Relaxed surfaces of La9C56 (C2/m)

Miller indices refer to the conventional cell with roughly a = 14.9 Å, b = 8.6 Å, c = 12.3 Å, beta = 93.7°. A slab's termination, or an adsorbate's site, needn't be the most stable one. Unless it was free, the lattice is the bulk crystal's, which may come from another functional.

A (110) slab (112 C and 18 La atoms), relaxed in r2SCAN+rVV10 with the first 45 atoms held:
130
Lattice="8.5959 0 0 -0.6891 12.3527 0 0 0 29.4617" pbc="T T F"
C 3.444 6.482 12.578
C 7.74 6.474 12.583
C 0.751 10.062 12.793
C 6.461 10.064 12.793
C 2.181 10.165 12.795
C 5.03 10.153 12.796
La 0 0 12.867
C 2.877 2.2 12.938
C 5.725 2.187 12.939
C 1.446 2.289 12.94
C 7.156 2.291 12.941
C 0.167 5.879 13.151
C 4.463 5.87 13.155
C 0.037 10.022 14.036
C 7.188 10.023 14.037
C 2.897 10.14 14.034
C 4.327 10.139 14.033
C 3.593 2.149 14.176
C 5.021 2.137 14.175
C 0.729 2.249 14.188
C 7.885 2.25 14.188
La 2.098 4.677 14.221
La 6.353 4.66 14.223
La 3.707 7.588 15.238
La 7.997 7.573 15.261
C 0.757 10.086 15.275
C 2.189 10.1 15.268
C 5.049 10.109 15.27
C 6.481 10.084 15.275
C 1.452 2.12 15.419
C 2.883 2.109 15.412
C 5.744 2.098 15.413
C 7.175 2.11 15.418
C 1.309 6.363 16.296
C 5.615 6.376 16.295
C 0.045 10.057 16.507
C 2.909 10.06 16.502
C 4.342 10.07 16.502
C 7.206 10.056 16.507
C 7.901 2.045 16.649
C 0.738 2.056 16.65
C 3.602 2.058 16.645
C 5.036 2.059 16.644
C 6.628 5.739 16.857
C 2.338 5.752 16.856
La 3.356 7.072 7.562
La 7.654 7.068 7.579
C 5.813 2.338 8.073
C 1.527 2.358 8.073
C 2.785 2.361 8.07
C 7.07 2.363 8.065
C 0.753 8.985 8.059
C 5.04 8.986 8.059
C 2.148 9.054 8.074
C 6.436 9.052 8.068
C 1.055 6.208 8.933
C 5.331 6.196 8.933
C 0.033 9.613 9.124
C 2.874 9.645 9.14
C 4.327 9.616 9.13
C 7.168 9.635 9.133
C 3.597 2.174 9.206
C 4.997 2.192 9.207
C 7.892 2.237 9.201
C 0.702 2.259 9.205
C 2.074 5.757 9.583
C 6.353 5.766 9.59
C 0.741 10.026 10.298
C 5.032 10.032 10.307
C 6.463 10.031 10.306
C 2.172 10.052 10.312
C 2.864 2.115 10.449
C 1.443 2.197 10.448
C 7.154 2.16 10.443
C 5.73 2.144 10.452
La 4.059 4.629 10.67
La -0.236 4.665 10.661
La 1.511 7.628 11.498
La 5.786 7.622 11.512
C 0.024 10.091 11.545
C 7.183 10.088 11.549
C 2.893 10.178 11.558
C 4.314 10.169 11.553
C 3.588 2.095 11.699
C 5.01 2.114 11.694
C 7.875 2.231 11.69
C 0.726 2.26 11.69
C 0.764 10.142 17.741
C 5.062 10.149 17.742
C 2.195 10.163 17.739
C 6.492 10.165 17.737
La 0.006 4.571 17.834
La 4.321 4.56 17.806
C 1.453 2.02 17.881
C 2.888 2.038 17.879
C 5.749 2.015 17.885
C 7.181 2.003 17.873
La 6.041 7.584 18.827
La 1.82 7.607 18.856
C 0.053 10.221 18.978
C 7.209 10.242 18.978
C 2.916 10.3 18.969
C 4.346 10.281 18.97
C 0.734 2.076 19.113
C 3.598 2.092 19.114
C 5.034 2.078 19.116
C 7.898 2.051 19.106
C 8.069 6.429 19.835
C 3.795 6.373 19.856
C 0.814 10.4 20.201
C 6.449 10.411 20.199
C 2.222 10.51 20.203
C 5.039 10.501 20.203
C 7.189 2.191 20.336
C 1.438 2.3 20.344
C 4.795 5.676 20.345
C 2.876 2.2 20.354
C 5.751 2.194 20.359
C 0.49 5.87 20.43
C -0.048 10.566 21.295
C 7.308 10.564 21.3
C 2.943 10.977 21.344
C 4.322 10.972 21.342
La 2.483 4.634 21.447
C 7.918 2.618 21.48
C 0.688 2.799 21.478
La 6.851 4.685 21.547
C 3.613 2.155 21.582
C 5.017 2.186 21.586
La 4.34 0.273 22.976

A (023) slab (224 C and 36 La atoms), relaxed in r2SCAN+rVV10 with the first 98 atoms held:
260
Lattice="14.9105 0 0 6.6607 17.8107 0 0 0 27.0896" pbc="T T F"
C 6.656 15.186 11.406
C 9.149 15.262 11.476
C 11.626 15.276 11.481
C 14.113 15.27 11.466
C 16.6 15.274 11.48
C 19.076 15.253 11.468
La 11.698 11.456 11.627
C 2.49 3.566 11.651
C 4.967 3.57 11.665
C 7.46 3.637 11.743
C 9.951 3.578 11.674
C 12.426 3.567 11.653
C 14.913 3.58 11.658
La 19.185 11.478 11.65
C 3.921 8.703 11.844
C 11.376 8.696 11.851
La 0 0 12.062
C 10.195 9.115 12.272
C 17.651 9.107 12.279
C 11.621 14.233 12.449
C 14.111 14.174 12.38
La 2.387 6.333 12.473
La 9.874 6.355 12.496
C 6.658 14.231 12.466
C 9.145 14.244 12.47
C 16.605 14.241 12.459
C 19.082 14.245 12.472
C 4.971 2.537 12.644
C 9.945 2.535 12.642
C 12.422 2.548 12.647
C 7.458 2.541 12.657
C 2.495 2.557 12.656
C 14.915 2.624 12.717
C 12.862 13.658 12.879
C 15.365 13.655 12.878
C 5.414 13.738 12.975
C 7.901 13.728 12.965
C 10.383 13.723 12.956
C 17.843 13.732 12.967
C 3.733 2.032 13.146
C 6.215 2.023 13.14
C 8.702 2.013 13.13
C 11.184 2.02 13.136
La 8.006 9.943 13.106
La 15.461 9.909 13.139
C 1.254 2.106 13.214
C 13.662 2.106 13.217
C 15.097 7.149 13.322
C 7.647 7.164 13.337
C 6.469 7.563 13.752
C 13.929 7.578 13.768
C 12.862 12.621 13.876
C 15.365 12.62 13.873
C 7.901 12.704 13.95
C 10.383 12.695 13.944
La 6.11 4.784 13.983
La 13.565 4.818 13.95
C 5.414 12.714 13.96
C 17.843 12.706 13.954
C 3.733 1.004 14.134
C 6.215 0.998 14.125
C 8.702 0.989 14.115
C 11.184 0.994 14.122
C 1.254 1.069 14.211
C 13.662 1.072 14.211
C 14.111 12.102 14.372
C 6.658 12.186 14.432
C 9.145 12.19 14.446
C 11.621 12.169 14.434
C 16.605 12.178 14.442
C 19.082 12.192 14.447
C 2.495 0.494 14.64
C 4.971 0.483 14.619
C 7.458 0.496 14.624
C 9.945 0.482 14.617
C 12.422 0.486 14.631
La 4.242 8.372 14.594
La 11.729 8.394 14.617
C 14.915 0.553 14.709
C 3.921 5.612 14.817
C 11.376 5.619 14.811
La 14.116 14.727 15.028
C 2.74 6.031 15.238
C 10.195 6.023 15.245
C 6.656 11.09 15.346
La 9.842 3.249 15.439
C 14.113 11.147 15.432
C 19.076 11.149 15.416
C 9.149 11.157 15.425
C 11.626 11.161 15.439
C 16.6 11.16 15.437
La 2.418 3.271 15.462
C 6.664 17.268 15.623
C 9.15 17.261 15.609
C 11.627 17.275 15.614
C 16.611 17.284 15.622
C 19.087 17.263 15.61
C 14.121 17.351 15.683
La 7.458 3.516 8.121
La 13.761 9.85 8.24
La 5.79 9.935 8.275
C 13.669 7.43 8.51
C 6.227 7.463 8.501
C 6.202 1.565 8.636
C 8.718 7.5 8.569
C 11.217 7.513 8.599
C 16.145 7.532 8.603
C 3.766 7.556 8.624
C 8.7 1.569 8.651
C 3.713 1.642 8.787
C 11.185 1.651 8.794
C 4.975 6.825 8.838
C 12.428 6.792 8.826
C 14.927 6.821 8.848
C 7.481 6.853 8.847
C 9.966 6.862 8.907
C 17.405 6.904 8.927
La 18.817 14.386 8.903
C 7.451 0.944 9.008
C 4.958 0.986 9.01
C 9.942 0.997 9.038
C 18.876 11.891 9.027
C 11.46 12.029 9.029
C 12.785 12.315 9.019
La 11.459 14.5 8.963
C 2.485 1.043 9.121
C 12.417 1.042 9.102
C 1.209 1.696 9.149
C 13.691 1.697 9.116
C 5.286 12.382 9.079
C 14.905 0.971 9.213
C 17.553 12.244 9.268
C 10.149 12.264 9.259
La 9.834 9.522 9.481
C 6.657 17.338 9.504
C 12.432 5.59 9.636
La 17.313 9.562 9.569
C 4.965 5.62 9.655
C 9.963 5.647 9.706
C 14.924 5.613 9.651
C 2.489 5.662 9.696
C 7.473 5.682 9.722
C 9.139 17.501 9.699
C 19.08 17.505 9.696
C 11.626 17.562 9.776
C 14.113 17.556 9.8
C 16.596 17.573 9.8
C 7.914 16.776 9.925
C 20.31 16.785 9.927
C 3.727 5.092 10.142
C 11.198 5.079 10.144
C 13.678 5.053 10.097
C 16.162 5.087 10.13
C 6.212 5.111 10.166
C 8.717 5.135 10.2
La 7.671 12.811 10.155
La 15.194 12.802 10.196
C 10.382 16.966 10.163
C 12.872 16.983 10.19
C 15.356 16.982 10.198
C 17.833 16.967 10.166
C 7.564 10.154 10.404
C 15.063 10.178 10.495
C 7.915 15.689 10.88
C 20.311 15.688 10.881
C 13.843 10.407 10.96
C 6.402 10.458 10.96
C 10.383 15.838 11.049
C 12.874 15.821 11.021
C 15.355 15.826 11.026
C 17.832 15.828 11.038
C 13.674 4.049 11.115
C 16.156 4.049 11.118
C 3.724 4.059 11.131
C 11.194 4.059 11.143
La 13.525 7.742 11.125
La 6.087 7.781 11.107
C 6.209 4.099 11.18
C 8.71 4.102 11.195
C 5.406 10.624 15.895
C 7.907 10.628 15.91
C 17.833 10.667 15.947
La 8.029 6.945 15.983
La 15.502 6.985 15.964
C 10.392 10.668 15.959
C 12.87 10.678 15.972
C 15.352 10.677 15.974
C 10.394 16.699 16.04
C 7.714 4.268 16.13
C 15.183 4.319 16.129
C 7.903 16.716 16.069
C 17.856 16.709 16.052
C 20.332 16.711 16.064
C 12.862 16.848 16.21
C 15.376 16.849 16.209
C 13.963 4.549 16.594
C 6.552 4.572 16.685
La 6.445 1.915 16.934
La 13.833 1.925 16.893
C 5.399 9.591 16.889
C 7.904 9.615 16.924
C 10.389 9.635 16.948
C 17.828 9.648 16.946
C 7.904 15.555 16.9
C 10.395 15.572 16.927
C 17.854 15.57 16.924
C 20.331 15.555 16.892
C 12.865 9.64 16.96
C 15.348 9.673 16.992
C 12.862 15.762 17.165
C 15.377 15.752 17.162
C 6.664 14.981 17.29
C 9.151 14.976 17.314
C 19.091 14.964 17.29
C 6.643 9.045 17.368
C 4.153 9.08 17.383
C 9.151 9.107 17.435
C 11.627 9.065 17.394
C 14.102 9.114 17.439
C 11.637 15.037 17.391
C 16.607 15.033 17.393
La 11.714 5.165 17.521
C 16.595 9.137 17.454
La 4.282 5.205 17.608
C 14.12 15.199 17.585
C 3.967 2.463 17.831
C 11.473 2.482 17.822
C 12.907 13.03 17.941
C 14.121 13.755 17.877
C 8.83 2.345 18.01
C 15.336 13.03 17.973
C 11.631 13.683 17.969
C 16.609 13.684 17.987
La 2.656 0.227 18.127
C 1.331 2.412 18.07
C 2.656 2.697 18.061
C 10.151 2.836 18.063
C 9.158 13.74 18.08
C 19.084 13.73 18.052
C 6.665 13.782 18.082
La 10.21 0.34 18.186
C 11.622 7.823 18.163
C 4.15 7.865 18.183
C 6.635 7.874 18.242
C 14.1 7.906 18.242
C 9.141 7.902 18.252
C 16.599 7.935 18.263
C 10.403 13.084 18.303
C 17.842 13.076 18.295
C 5.416 13.157 18.439
C 2.899 7.213 18.491
C 5.398 7.227 18.521
C 10.35 7.17 18.466
C 12.882 7.195 18.486
C 7.914 13.162 18.454
C 7.889 7.264 18.589
C 15.357 7.296 18.579
La 8.326 4.791 18.815
La 15.266 4.876 18.85
La 6.657 11.21 18.969

A (20-1) slab (112 C and 18 La atoms), relaxed in r2SCAN+rVV10 with the first 49 atoms held:
130
Lattice="8.5579 0 0 4.279 14.0285 0 0 0 27.7945" pbc="T T F"
C 4.279 5.249 11.598
C 8.558 5.271 11.603
La 2.163 6.99 12.124
La 6.395 6.99 12.124
C 1.431 0.745 12.207
C 2.854 0.737 12.199
C 5.704 0.737 12.199
C 7.127 0.745 12.207
C 7.127 9.744 12.31
C 9.989 9.744 12.31
C 5.704 9.751 12.319
C 11.412 9.751 12.319
La 2.163 3.499 12.394
La 6.395 3.499 12.394
C 4.279 5.24 12.92
C 8.558 5.218 12.914
C 0.712 0.144 13.29
C 7.846 0.144 13.29
C 3.566 0.16 13.294
C 4.992 0.16 13.294
C 7.841 9.064 13.352
C 9.275 9.064 13.352
C 3.568 9.16 13.413
C 4.989 9.16 13.413
C 5.703 13.586 14.381
C 7.127 13.611 14.388
C 9.989 13.611 14.388
C 11.413 13.586 14.381
C 7.121 8.47 14.455
C 9.995 8.47 14.455
C 2.86 8.56 14.502
C 5.698 8.56 14.502
C 2.144 3.494 14.879
C 6.414 3.494 14.879
La 4.279 5.231 15.415
La 8.558 5.188 15.428
La 8.558 10.489 15.539
C 4.99 12.986 15.47
C 12.126 12.986 15.47
C 7.838 13.1 15.523
C 9.277 13.1 15.523
C 7.838 7.878 15.556
C 9.277 7.878 15.556
C 3.568 7.991 15.609
C 4.99 7.991 15.609
La 8.558 1.718 15.664
La 4.279 1.761 15.651
C 2.135 3.455 16.2
C 6.423 3.455 16.2
La 8.558 0.678 7.678
C 2.839 3.638 8.237
C 5.719 3.638 8.237
C 1.468 3.675 8.24
C 7.09 3.675 8.24
C 6.422 7.913 8.412
C 10.694 7.913 8.412
C 5.743 12.828 8.424
C 7.087 12.787 8.431
C 10.029 12.787 8.431
C 11.373 12.828 8.424
La 4.279 5.516 8.997
La 8.558 5.551 9.016
La 4.279 9.293 9.047
La 8.558 9.335 8.999
C 3.564 2.701 9.054
C 4.994 2.701 9.054
C 7.833 2.789 9.107
C 9.283 2.789 9.107
C 4.996 12.06 9.397
C 7.844 12.052 9.383
C 9.272 12.052 9.383
C 12.12 12.06 9.397
C 6.416 7.377 9.589
C 10.7 7.377 9.589
C 2.854 1.943 10.039
C 5.704 1.943 10.039
C 1.43 1.967 10.06
C 7.128 1.967 10.06
C 5.705 11.32 10.393
C 7.13 11.315 10.39
C 9.986 11.315 10.39
C 11.411 11.32 10.393
C 0.713 1.34 11.139
C 3.569 1.311 11.104
C 4.989 1.311 11.104
C 7.845 1.34 11.139
C 7.842 10.515 11.342
C 9.274 10.515 11.342
C 3.567 10.54 11.362
C 4.991 10.54 11.362
C 5.701 12.489 16.606
C 11.415 12.489 16.606
C 7.119 12.558 16.636
C 9.997 12.558 16.636
C 2.852 7.397 16.698
C 5.706 7.397 16.698
C 7.123 7.368 16.686
C 9.993 7.368 16.686
C 3.569 6.781 17.776
C 4.989 6.781 17.776
C 7.845 6.756 17.762
C 9.271 6.756 17.762
C 4.988 12.07 17.762
C 7.845 12.117 17.79
C 9.271 12.117 17.79
C 12.128 12.07 17.762
C 8.558 1.435 18.342
C 4.279 1.458 18.34
La 2.137 3.261 18.738
La 6.421 3.261 18.738
C 2.855 6.037 18.774
C 5.703 6.037 18.774
C 7.132 6.037 18.774
C 9.984 6.037 18.774
C 5.696 11.871 18.997
C 7.133 11.867 19.006
C 9.983 11.867 19.006
C 11.419 11.871 18.997
C 4.279 1.265 19.598
C 8.558 1.267 19.604
C 3.601 5.117 19.585
C 4.957 5.117 19.585
C 7.88 5.116 19.586
C 9.236 5.116 19.586
C 4.969 12.03 20.224
C 7.869 12.019 20.234
C 9.247 12.019 20.234
C 12.147 12.03 20.224
La 6.416 13.862 20.76
La 10.7 13.862 20.76
